Relaxed structures: Pmc21 AlGaN2(100) [wurtzite (11-20)] on Fm-3m CaF2(110)

3 cells of AlGaN2(100) on 4 of CaF2(110), with [010] along [001]; the film is strained by +0.6% and −0.1% in the plane and +0.0% along its normal. The learned potential PET-MAD placed the film on the substrate, for up to three pairs of terminations. DFT then relaxed up to 6 Å on each side of the interface, with the rest of the substrate held and the rest of the film rigid, and the same atoms of each slab alone.

The interface (36 Al, 40 Ca, 80 F, 36 Ga and 72 N atoms), relaxed in r2SCAN+rVV10:
264
Lattice="0 5.4269 0 -15.3495 0 0 0 0 50.4" pbc="T T F"
F -15.347 1.426 6.993
F -11.509 1.426 6.993
F -7.672 1.426 6.993
F -3.835 1.426 6.993
F -15.346 4 7.001
F -11.509 4 7.001
F -7.671 4 7.001
F -3.834 4 7.001
Ca -13.428 2.713 7.18
Ca -9.591 2.713 7.18
Ca -5.753 2.713 7.18
Ca -1.916 2.713 7.18
Ca -11.511 0 8.851
Ca -7.673 0 8.851
Ca -3.836 0 8.851
Ca 0.001 0 8.851
F -13.429 1.349 8.955
F -9.591 1.349 8.955
F -5.754 1.349 8.955
F -1.917 1.349 8.955
F -13.428 4.078 8.957
F -9.591 4.078 8.957
F -5.754 4.078 8.957
F -1.916 4.078 8.957
F -11.511 1.355 10.838
F -7.673 1.355 10.838
F -3.836 1.355 10.838
F 0.001 1.355 10.838
F -11.511 4.071 10.839
F -7.674 4.071 10.839
F -3.836 4.071 10.839
F 0.001 4.071 10.839
Ca -13.43 2.713 10.874
Ca -9.593 2.713 10.874
Ca -5.755 2.713 10.874
Ca -1.918 2.713 10.874
Ca -11.512 0 12.768
Ca -7.675 0 12.768
Ca -3.837 0 12.768
Ca 0 0 12.768
F -13.431 1.357 12.768
F -9.593 1.357 12.768
F -5.756 1.357 12.768
F -1.919 1.357 12.768
F -13.431 4.07 12.768
F -9.593 4.07 12.768
F -5.756 4.07 12.768
F -1.919 4.07 12.768
F -11.512 1.357 14.687
F -7.675 1.357 14.687
F -3.837 1.357 14.687
F 0 1.357 14.687
Ca -13.431 2.713 14.687
Ca -9.593 2.713 14.687
Ca -5.756 2.713 14.687
Ca -1.919 2.713 14.687
F -11.512 4.07 14.687
F -7.675 4.07 14.687
F -3.837 4.07 14.687
F 0 4.07 14.687
Ca -11.512 0 16.606
Ca -7.675 0 16.606
Ca -3.837 0 16.606
Ca 0 0 16.606
F -13.431 1.357 16.606
F -9.593 1.357 16.606
F -5.756 1.357 16.606
F -1.919 1.357 16.606
F -13.431 4.07 16.606
F -9.593 4.07 16.606
F -5.756 4.07 16.606
F -1.919 4.07 16.606
F -11.512 1.357 18.524
F -7.675 1.357 18.524
F -3.837 1.357 18.524
F 0 1.357 18.524
Ca -13.431 2.713 18.524
Ca -9.593 2.713 18.524
Ca -5.756 2.713 18.524
Ca -1.919 2.713 18.524
F -11.512 4.07 18.524
F -7.675 4.07 18.524
F -3.837 4.07 18.524
F 0 4.07 18.524
F -9.621 1.347 20.351
F -5.787 1.383 20.449
F -13.461 4.046 20.448
F -1.947 4.082 20.351
Ca -3.793 0.054 20.459
Ca -0.019 0.068 20.467
F -13.386 1.349 20.475
F -1.872 1.44 20.451
F -9.547 3.989 20.451
F -5.711 4.08 20.474
Ca -11.468 5.375 20.459
Ca -7.693 5.359 20.468
F -3.643 1.514 22.346
Ca -5.53 2.678 22.304
Ca -13.204 2.753 22.304
F -11.318 3.917 22.347
F -15.259 2.038 22.401
Ca -9.582 2.448 22.383
Ca -1.908 2.984 22.384
F -7.585 3.396 22.399
F -8.671 0.403 22.463
F -11.474 1.228 22.453
F -3.8 4.204 22.454
F -0.998 5.03 22.463
F -5.955 0.551 23.027
F -13.63 4.881 23.026
Ca -15.254 0.63 24.173
Ca -7.579 4.804 24.173
Ca -4.081 0.256 24.269
Ca -11.757 5.177 24.268
F -2.167 1.375 24.49
F -9.842 4.061 24.491
F -13.089 1.509 24.61
F -5.415 3.926 24.611
F -7.907 1.431 24.709
F -0.232 4.005 24.71
N -5.313 1.643 26.026
N -10.552 1.777 26.022
N -2.877 3.659 26.022
N -12.988 3.793 26.026
N -0.179 1.845 26.192
Al -7.146 1.908 26.217
Al -1.997 2.045 26.202
Al -12.343 2.081 26.222
Al -9.672 3.391 26.202
Al -4.668 3.355 26.223
Al -14.821 3.527 26.218
N -7.853 3.59 26.193
Ga -4.666 0.834 27.645
Ga -9.81 0.886 27.579
N -2.701 0.983 27.611
N -10.376 4.454 27.611
Ga -12.341 4.602 27.645
Ga -2.135 4.551 27.579
Ga -14.905 0.911 27.698
N -7.834 0.942 27.67
N -12.947 1.022 27.661
N -5.272 4.414 27.661
Ga -7.23 4.525 27.698
N -0.159 4.494 27.67
N -10.444 1.835 29.204
Al -7.241 1.813 29.244
N -5.335 1.811 29.215
Al -2.115 1.829 29.227
Al -12.34 1.854 29.242
Al -14.916 3.623 29.244
N -13.009 3.624 29.215
Al -9.79 3.607 29.227
Al -4.665 3.582 29.242
N -2.769 3.602 29.205
N -0.222 1.856 29.263
N -7.897 3.58 29.264
Ga -14.902 0.921 30.81
Ga -9.788 0.917 30.788
N -7.824 0.938 30.806
Ga -4.672 0.906 30.799
N -2.711 0.947 30.79
N -12.938 0.958 30.795
Ga -12.346 4.531 30.799
N -10.386 4.489 30.79
Ga -7.227 4.516 30.81
N -5.263 4.478 30.795
Ga -2.113 4.52 30.788
N -0.149 4.499 30.807
Al -12.35 1.817 32.366
Al -7.234 1.817 32.366
Al -2.117 1.817 32.366
N -10.45 1.855 32.366
N -5.334 1.855 32.366
N -0.217 1.855 32.366
Al -14.907 3.619 32.366
N -13.007 3.582 32.366
Al -9.791 3.619 32.366
N -7.89 3.582 32.366
Al -4.675 3.619 32.366
N -2.774 3.582 32.366
Ga -14.914 0.917 33.937
N -12.948 0.95 33.938
Ga -9.797 0.917 33.937
N -7.831 0.95 33.938
Ga -4.681 0.917 33.937
N -2.715 0.95 33.938
Ga -12.356 4.519 33.937
N -10.389 4.487 33.937
Ga -7.239 4.519 33.937
N -5.272 4.487 33.937
Ga -2.123 4.519 33.937
N -0.156 4.487 33.937
Al -12.35 1.817 35.509
Al -7.234 1.817 35.509
Al -2.117 1.817 35.509
N -10.45 1.855 35.508
N -5.334 1.855 35.508
N -0.217 1.855 35.508
Al -14.907 3.619 35.509
N -13.007 3.582 35.508
Al -9.791 3.619 35.509
N -7.89 3.582 35.508
Al -4.675 3.619 35.509
N -2.774 3.582 35.508
Ga -14.914 0.917 37.08
N -12.948 0.95 37.08
Ga -9.797 0.917 37.08
N -7.831 0.95 37.08
Ga -4.681 0.917 37.08
N -2.715 0.95 37.08
Ga -12.356 4.519 37.08
N -10.389 4.487 37.08
Ga -7.239 4.519 37.08
N -5.272 4.487 37.08
Ga -2.123 4.519 37.08
N -0.156 4.487 37.08
Al -12.354 1.82 38.646
Al -7.237 1.82 38.646
Al -2.121 1.82 38.646
N -10.458 1.851 38.647
N -5.342 1.851 38.647
N -0.225 1.851 38.647
Al -14.913 3.616 38.647
N -13.018 3.585 38.647
Al -9.796 3.616 38.647
N -7.901 3.585 38.647
Al -4.68 3.616 38.647
N -2.785 3.585 38.647
Ga -14.912 0.91 40.196
Ga -9.796 0.91 40.196
Ga -4.679 0.91 40.196
N -12.944 0.958 40.22
N -7.827 0.958 40.22
N -2.711 0.958 40.22
Ga -12.353 4.527 40.194
N -10.385 4.479 40.22
Ga -7.237 4.527 40.194
N -5.269 4.479 40.22
Ga -2.12 4.527 40.194
N -0.152 4.479 40.22
Al -12.359 1.839 41.82
N -10.467 1.849 41.796
Al -7.242 1.839 41.82
N -5.351 1.849 41.796
Al -2.126 1.839 41.82
N -0.234 1.849 41.796
Al -14.915 3.598 41.82
N -13.024 3.589 41.795
Al -9.799 3.598 41.82
N -7.907 3.589 41.795
Al -4.682 3.598 41.82
N -2.791 3.589 41.795
Ga -14.794 0.741 43.146
Ga -9.677 0.741 43.146
Ga -4.561 0.741 43.146
Ga -12.235 4.696 43.143
Ga -7.119 4.696 43.143
Ga -2.002 4.696 43.143
N -12.985 0.948 43.323
N -7.868 0.948 43.323
N -2.752 0.948 43.323
N -10.425 4.487 43.323
N -5.308 4.487 43.323
N -0.192 4.487 43.323

The strained slab of Pmc21 AlGaN2(100) [wurtzite (11-20)] alone (36 Al, 36 Ga and 72 N atoms), relaxed in r2SCAN+rVV10:
144
Lattice="0 5.4269 0 -15.3495 0 0 0 0 30.24" pbc="T T F"
N -10.45 1.849 6.496
N -5.333 1.849 6.496
N -0.217 1.849 6.496
N -13.008 3.595 6.496
N -7.892 3.595 6.496
N -2.775 3.595 6.496
Al -12.214 2 6.707
Al -7.097 2 6.707
Al -1.98 2 6.707
Al -14.772 3.444 6.707
Al -9.655 3.443 6.707
Al -4.539 3.443 6.707
Ga -14.881 0.907 8.016
Ga -9.764 0.907 8.016
Ga -4.648 0.907 8.016
Ga -12.322 4.536 8.016
Ga -7.206 4.536 8.016
Ga -2.089 4.536 8.016
N -12.917 0.948 8.069
N -7.8 0.948 8.069
N -2.683 0.948 8.069
N -10.358 4.495 8.069
N -5.242 4.495 8.069
N -0.125 4.495 8.069
N -10.416 1.847 9.634
N -5.3 1.847 9.634
N -0.183 1.847 9.634
N -12.974 3.596 9.634
N -7.858 3.595 9.634
N -2.741 3.596 9.634
Al -12.315 1.825 9.657
Al -7.199 1.825 9.657
Al -2.082 1.825 9.657
Al -14.873 3.618 9.657
Al -9.757 3.618 9.657
Al -4.641 3.618 9.657
Ga -14.872 0.922 11.205
N -12.909 0.946 11.212
Ga -9.756 0.922 11.205
N -7.792 0.946 11.212
Ga -4.639 0.922 11.205
N -2.676 0.946 11.212
Ga -12.313 4.521 11.205
N -10.35 4.496 11.212
Ga -7.197 4.521 11.205
N -5.233 4.497 11.212
Ga -2.08 4.521 11.205
N -0.117 4.497 11.212
Al -12.317 1.821 12.777
Al -7.201 1.821 12.777
Al -2.084 1.821 12.777
N -10.417 1.858 12.777
N -5.301 1.858 12.777
N -0.184 1.858 12.777
Al -14.874 3.622 12.777
N -12.974 3.585 12.777
Al -9.758 3.622 12.777
N -7.857 3.585 12.777
Al -4.641 3.622 12.777
N -2.741 3.585 12.777
Ga -14.88 0.921 14.349
Ga -9.764 0.921 14.349
Ga -4.647 0.921 14.349
N -12.914 0.953 14.349
N -7.798 0.953 14.349
N -2.681 0.953 14.349
Ga -12.322 4.523 14.349
N -10.355 4.49 14.349
Ga -7.206 4.523 14.349
N -5.239 4.49 14.349
Ga -2.089 4.523 14.349
N -0.122 4.49 14.349
Al -12.317 1.821 15.92
Al -7.201 1.821 15.92
Al -2.084 1.821 15.92
N -10.417 1.858 15.92
N -5.301 1.858 15.92
N -0.184 1.858 15.92
Al -14.874 3.622 15.92
N -12.974 3.585 15.92
Al -9.758 3.622 15.92
N -7.857 3.585 15.92
Al -4.641 3.622 15.92
N -2.741 3.585 15.92
Ga -14.88 0.921 17.491
Ga -9.764 0.921 17.491
Ga -4.647 0.921 17.491
N -12.914 0.953 17.491
N -7.798 0.953 17.491
N -2.681 0.953 17.491
Ga -12.322 4.523 17.491
N -10.355 4.49 17.491
Ga -7.206 4.523 17.491
N -5.239 4.49 17.491
Ga -2.089 4.523 17.491
N -0.122 4.49 17.491
Al -12.321 1.823 19.057
Al -7.204 1.823 19.057
Al -2.088 1.823 19.057
N -10.425 1.855 19.059
N -5.309 1.855 19.059
N -0.192 1.855 19.059
Al -14.88 3.62 19.058
N -12.984 3.588 19.058
Al -9.763 3.62 19.058
N -7.868 3.588 19.058
Al -4.647 3.62 19.058
N -2.752 3.588 19.058
Ga -14.879 0.914 20.607
Ga -9.762 0.914 20.607
Ga -4.646 0.914 20.607
N -12.911 0.961 20.631
N -7.794 0.961 20.631
N -2.678 0.961 20.631
Ga -12.32 4.53 20.605
N -10.352 4.483 20.631
Ga -7.203 4.53 20.605
N -5.235 4.483 20.631
Ga -2.087 4.53 20.605
N -0.119 4.483 20.631
Al -12.326 1.842 22.231
Al -7.209 1.842 22.231
Al -2.093 1.842 22.231
N -10.434 1.852 22.207
N -5.318 1.852 22.207
N -0.201 1.852 22.207
Al -14.882 3.602 22.232
N -12.99 3.592 22.206
Al -9.766 3.602 22.232
N -7.874 3.592 22.206
Al -4.649 3.602 22.232
N -2.757 3.592 22.206
Ga -14.76 0.745 23.557
Ga -9.644 0.745 23.557
Ga -4.527 0.745 23.557
Ga -12.202 4.699 23.554
Ga -7.085 4.699 23.554
Ga -1.969 4.699 23.554
N -12.952 0.952 23.735
N -7.835 0.952 23.735
N -2.719 0.952 23.735
N -10.392 4.49 23.734
N -5.275 4.49 23.734
N -0.159 4.49 23.734

The interface (36 Al, 40 Ca, 80 F, 36 Ga and 72 N atoms), relaxed in r2SCAN+rVV10:
264
Lattice="0 5.4269 0 -15.3495 0 0 0 0 50.4" pbc="T T F"
F -15.347 1.426 6.81
F -11.509 1.426 6.81
F -7.672 1.426 6.81
F -3.835 1.426 6.81
F -15.346 4 6.818
F -11.509 4 6.818
F -7.671 4 6.818
F -3.834 4 6.818
Ca -13.428 2.713 6.998
Ca -9.591 2.713 6.998
Ca -5.753 2.713 6.998
Ca -1.916 2.713 6.998
Ca -11.511 0 8.669
Ca -7.673 0 8.669
Ca -3.836 0 8.669
Ca 0.001 0 8.669
F -13.429 1.349 8.772
F -9.591 1.349 8.772
F -5.754 1.349 8.772
F -1.917 1.349 8.772
F -13.428 4.078 8.774
F -9.591 4.078 8.774
F -5.754 4.078 8.774
F -1.916 4.078 8.774
F -11.511 1.355 10.655
F -7.673 1.355 10.655
F -3.836 1.355 10.655
F 0.001 1.355 10.655
Ca -13.43 2.713 10.691
Ca -9.593 2.713 10.691
Ca -5.755 2.713 10.691
Ca -1.918 2.713 10.691
F -11.511 4.071 10.657
F -7.674 4.071 10.657
F -3.836 4.071 10.657
F 0.001 4.071 10.657
Ca -11.512 0 12.585
Ca -7.675 0 12.585
Ca -3.837 0 12.585
Ca 0 0 12.585
F -13.431 1.357 12.585
F -9.593 1.357 12.585
F -5.756 1.357 12.585
F -1.919 1.357 12.585
F -13.431 4.07 12.585
F -9.593 4.07 12.585
F -5.756 4.07 12.585
F -1.919 4.07 12.585
F -11.512 1.357 14.504
F -7.675 1.357 14.504
F -3.837 1.357 14.504
F 0 1.357 14.504
Ca -13.431 2.713 14.504
Ca -9.593 2.713 14.504
Ca -5.756 2.713 14.504
Ca -1.919 2.713 14.504
F -11.512 4.07 14.504
F -7.675 4.07 14.504
F -3.837 4.07 14.504
F 0 4.07 14.504
Ca -11.512 0 16.423
Ca -7.675 0 16.423
Ca -3.837 0 16.423
Ca 0 0 16.423
F -13.431 1.357 16.423
F -9.593 1.357 16.423
F -5.756 1.357 16.423
F -1.919 1.357 16.423
F -13.431 4.07 16.423
F -9.593 4.07 16.423
F -5.756 4.07 16.423
F -1.919 4.07 16.423
F -11.512 1.357 18.341
F -7.675 1.357 18.341
F -3.837 1.357 18.341
F 0 1.357 18.341
Ca -13.431 2.713 18.341
Ca -9.593 2.713 18.341
Ca -5.756 2.713 18.341
Ca -1.919 2.713 18.341
F -11.512 4.07 18.341
F -7.675 4.07 18.341
F -3.837 4.07 18.341
F 0 4.07 18.341
F -1.89 1.3 20.222
F -9.561 4.13 20.22
Ca -11.514 0.028 20.254
Ca -7.674 0.024 20.255
F -5.807 1.343 20.259
F -13.364 1.39 20.265
F -9.633 1.42 20.31
F -5.689 4.038 20.267
F -1.958 4.01 20.31
F -13.487 4.086 20.255
Ca -3.84 5.399 20.254
Ca 0.001 5.405 20.253
F -3.865 1.344 22.024
F -11.542 4.066 22.003
F -15.207 1.263 22.108
F -7.534 4.166 22.111
F -7.757 1.486 22.221
Ca -1.91 2.518 22.17
Ca -5.761 2.653 22.201
Ca -13.434 2.776 22.196
Ca -9.588 2.913 22.17
F -0.081 3.944 22.222
F -11.534 1.453 22.398
F -3.856 3.967 22.397
F -1.911 0.838 23.617
F -9.601 4.609 23.605
F -5.543 1.087 23.945
F -13.207 4.348 23.941
Ca -7.675 0.266 24.084
Ca -15.34 5.167 24.083
Ca -11.439 0.241 24.219
Ca -3.759 5.21 24.201
F -14.162 1.557 24.453
F -9.552 1.573 24.545
F -6.494 3.879 24.451
F -1.877 3.872 24.544
N -12.178 1.732 26.302
N -7.174 1.72 26.299
Ga -14.05 2.022 26.323
Ga -6.374 3.425 26.323
N -14.848 3.727 26.296
N -4.503 3.716 26.3
N -2.04 1.679 26.357
Ga -9.009 2.034 26.4
Ga -1.336 3.416 26.399
N -9.714 3.771 26.355
Ga -3.818 2.023 26.587
Ga -11.492 3.424 26.588
Al -1.376 0.85 27.846
N -14.828 0.926 27.785
N -9.729 0.923 27.847
Al -6.544 0.874 27.811
N -7.153 4.522 27.786
N -2.054 4.527 27.847
Al -14.219 4.574 27.81
Al -9.05 4.599 27.846
Al -11.617 0.881 27.859
N -4.643 0.886 27.867
N -12.318 4.562 27.867
Al -3.942 4.567 27.857
Ga -14.179 1.829 29.404
N -12.21 1.78 29.432
Ga -9.057 1.838 29.434
N -7.097 1.761 29.422
N -1.974 1.751 29.437
Ga -6.504 3.619 29.404
Ga -1.383 3.61 29.433
N -14.772 3.687 29.421
N -9.649 3.698 29.437
N -4.535 3.669 29.432
Ga -3.938 1.815 29.465
Ga -11.613 3.633 29.465
N -14.835 0.887 30.983
Al -11.619 0.912 31
N -9.723 0.888 30.995
Al -6.508 0.904 30.991
N -4.61 0.873 31.004
Al -1.381 0.899 31.002
Al -14.183 4.544 30.991
Al -3.945 4.536 30.999
N -12.285 4.575 31.004
Al -9.056 4.55 31.002
N -7.16 4.561 30.982
N -2.049 4.56 30.995
Ga -14.175 1.812 32.566
N -12.208 1.78 32.566
Ga -9.059 1.812 32.566
N -7.092 1.78 32.566
Ga -3.942 1.812 32.566
N -1.976 1.78 32.566
Ga -11.617 3.637 32.566
Ga -6.501 3.637 32.566
Ga -1.384 3.637 32.566
N -14.768 3.669 32.566
N -9.651 3.669 32.566
N -4.534 3.669 32.566
N -14.827 0.875 34.137
Al -11.611 0.912 34.137
N -9.71 0.875 34.137
Al -6.494 0.912 34.137
N -4.594 0.875 34.137
Al -1.378 0.912 34.137
Al -14.17 4.537 34.137
Al -9.054 4.537 34.137
Al -3.937 4.537 34.137
N -12.27 4.574 34.137
N -7.154 4.574 34.137
N -2.037 4.574 34.137
Ga -14.175 1.812 35.708
N -12.208 1.78 35.708
Ga -9.059 1.812 35.708
N -7.092 1.78 35.708
Ga -3.942 1.812 35.708
N -1.976 1.78 35.708
Ga -11.617 3.637 35.708
Ga -6.501 3.637 35.708
Ga -1.384 3.637 35.708
N -14.768 3.669 35.709
N -9.651 3.669 35.709
N -4.534 3.669 35.709
N -14.827 0.875 37.279
Al -11.611 0.912 37.28
N -9.71 0.875 37.279
Al -6.494 0.912 37.28
N -4.594 0.875 37.279
Al -1.378 0.912 37.28
Al -14.17 4.537 37.28
Al -9.054 4.537 37.28
Al -3.937 4.537 37.28
N -12.27 4.574 37.279
N -7.154 4.574 37.279
N -2.037 4.574 37.279
Ga -14.169 1.812 38.848
N -12.204 1.785 38.844
Ga -9.052 1.812 38.848
N -7.087 1.785 38.844
Ga -3.936 1.812 38.848
N -1.971 1.785 38.844
Ga -11.612 3.637 38.848
Ga -6.495 3.637 38.848
Ga -1.379 3.637 38.848
N -14.764 3.663 38.845
N -9.648 3.663 38.845
N -4.531 3.663 38.845
N -14.826 0.886 40.42
Al -11.608 0.908 40.396
N -9.709 0.886 40.42
Al -6.492 0.908 40.396
N -4.593 0.886 40.42
Al -1.376 0.908 40.396
Al -14.167 4.542 40.395
Al -9.051 4.542 40.395
Al -3.934 4.542 40.395
N -12.268 4.565 40.42
N -7.152 4.565 40.42
N -2.035 4.565 40.42
Ga -14.177 1.826 42.037
N -12.214 1.79 41.984
Ga -9.061 1.826 42.037
N -7.098 1.79 41.984
Ga -3.944 1.826 42.037
N -1.981 1.79 41.984
Ga -11.618 3.625 42.037
Ga -6.502 3.625 42.037
Ga -1.385 3.625 42.037
N -14.773 3.662 41.985
N -9.656 3.662 41.985
N -4.54 3.662 41.985
Al -11.511 0.734 43.335
Al -6.395 0.734 43.335
Al -1.278 0.734 43.335
Al -14.069 4.717 43.338
Al -8.953 4.717 43.338
Al -3.837 4.717 43.338
N -14.867 0.882 43.551
N -9.751 0.882 43.551
N -4.634 0.882 43.551
N -12.309 4.569 43.55
N -7.192 4.569 43.55
N -2.076 4.569 43.55

The strained slab of Pmc21 AlGaN2(100) [wurtzite (11-20)] alone (36 Al, 36 Ga and 72 N atoms), relaxed in r2SCAN+rVV10:
144
Lattice="0 5.4269 0 -15.3495 0 0 0 0 30.24" pbc="T T F"
N -12.238 1.794 6.505
N -7.122 1.794 6.505
N -2.005 1.794 6.505
N -14.796 3.664 6.506
N -9.68 3.664 6.506
N -4.564 3.664 6.506
Ga -14.053 1.98 6.671
Ga -8.936 1.98 6.671
Ga -3.82 1.98 6.671
Ga -11.495 3.478 6.67
Ga -6.378 3.478 6.67
Ga -1.262 3.478 6.67
N -14.841 0.88 8.033
Al -11.616 0.901 8.004
N -9.725 0.88 8.033
Al -6.499 0.901 8.004
N -4.608 0.88 8.033
Al -1.383 0.901 8.004
Al -14.174 4.557 8.005
N -12.283 4.578 8.033
Al -9.057 4.557 8.005
N -7.166 4.578 8.033
Al -3.941 4.557 8.005
N -2.05 4.578 8.033
Ga -14.162 1.823 9.624
N -12.198 1.778 9.614
Ga -9.045 1.823 9.624
N -7.081 1.778 9.614
Ga -3.929 1.823 9.624
N -1.965 1.778 9.614
Ga -11.604 3.635 9.624
Ga -6.487 3.635 9.624
Ga -1.371 3.635 9.624
N -14.756 3.679 9.614
N -9.639 3.679 9.614
N -4.523 3.679 9.614
N -14.829 0.882 11.182
Al -11.608 0.914 11.178
N -9.712 0.882 11.182
Al -6.492 0.914 11.178
N -4.596 0.882 11.182
Al -1.376 0.914 11.178
Al -14.167 4.543 11.178
Al -9.05 4.543 11.178
Al -3.934 4.543 11.178
N -12.271 4.575 11.182
N -7.154 4.575 11.182
N -2.038 4.575 11.182
Ga -14.165 1.816 12.75
N -12.198 1.784 12.75
Ga -9.048 1.816 12.75
N -7.081 1.784 12.75
Ga -3.932 1.816 12.75
N -1.965 1.784 12.75
Ga -11.606 3.641 12.75
Ga -6.49 3.641 12.75
Ga -1.373 3.641 12.75
N -14.757 3.674 12.75
N -9.64 3.674 12.75
N -4.524 3.674 12.75
N -14.816 0.879 14.321
Al -11.6 0.916 14.321
N -9.7 0.879 14.321
Al -6.484 0.916 14.321
N -4.583 0.879 14.321
Al -1.367 0.916 14.321
Al -14.16 4.541 14.321
Al -9.043 4.541 14.321
Al -3.927 4.541 14.321
N -12.259 4.579 14.321
N -7.143 4.579 14.321
N -2.026 4.579 14.321
Ga -14.165 1.816 15.892
N -12.198 1.784 15.892
Ga -9.048 1.816 15.892
N -7.081 1.784 15.892
Ga -3.932 1.816 15.892
N -1.965 1.784 15.892
Ga -11.606 3.641 15.892
Ga -6.49 3.641 15.892
Ga -1.373 3.641 15.892
N -14.757 3.674 15.893
N -9.64 3.674 15.893
N -4.524 3.674 15.893
N -14.816 0.879 17.463
Al -11.6 0.916 17.464
N -9.7 0.879 17.463
Al -6.484 0.916 17.464
N -4.583 0.879 17.463
Al -1.367 0.916 17.464
Al -14.16 4.541 17.464
Al -9.043 4.541 17.464
Al -3.927 4.541 17.464
N -12.259 4.579 17.463
N -7.143 4.579 17.463
N -2.026 4.579 17.463
Ga -14.158 1.816 19.032
N -12.193 1.789 19.028
Ga -9.042 1.816 19.032
N -7.076 1.789 19.028
Ga -3.925 1.816 19.032
N -1.96 1.789 19.028
Ga -11.601 3.641 19.032
Ga -6.484 3.641 19.032
Ga -1.368 3.641 19.032
N -14.753 3.668 19.029
N -9.637 3.668 19.029
N -4.52 3.668 19.029
N -14.815 0.89 20.604
Al -11.598 0.912 20.58
N -9.699 0.89 20.604
Al -6.481 0.912 20.58
N -4.582 0.89 20.604
Al -1.365 0.912 20.58
Al -14.157 4.546 20.579
Al -9.04 4.546 20.579
Al -3.924 4.546 20.579
N -12.258 4.569 20.604
N -7.141 4.569 20.604
N -2.025 4.569 20.604
Ga -14.167 1.83 22.221
N -12.204 1.794 22.168
Ga -9.05 1.83 22.221
N -7.087 1.794 22.168
Ga -3.934 1.83 22.221
N -1.971 1.794 22.168
Ga -11.608 3.63 22.221
Ga -6.491 3.63 22.221
Ga -1.375 3.63 22.221
N -14.762 3.666 22.169
N -9.645 3.666 22.169
N -4.529 3.666 22.169
Al -11.501 0.738 23.519
Al -6.384 0.738 23.519
Al -1.268 0.738 23.519
Al -14.059 4.722 23.522
Al -8.942 4.722 23.522
Al -3.826 4.722 23.522
N -14.857 0.886 23.735
N -9.74 0.886 23.735
N -4.623 0.886 23.735
N -12.298 4.573 23.734
N -7.182 4.573 23.734
N -2.065 4.573 23.734
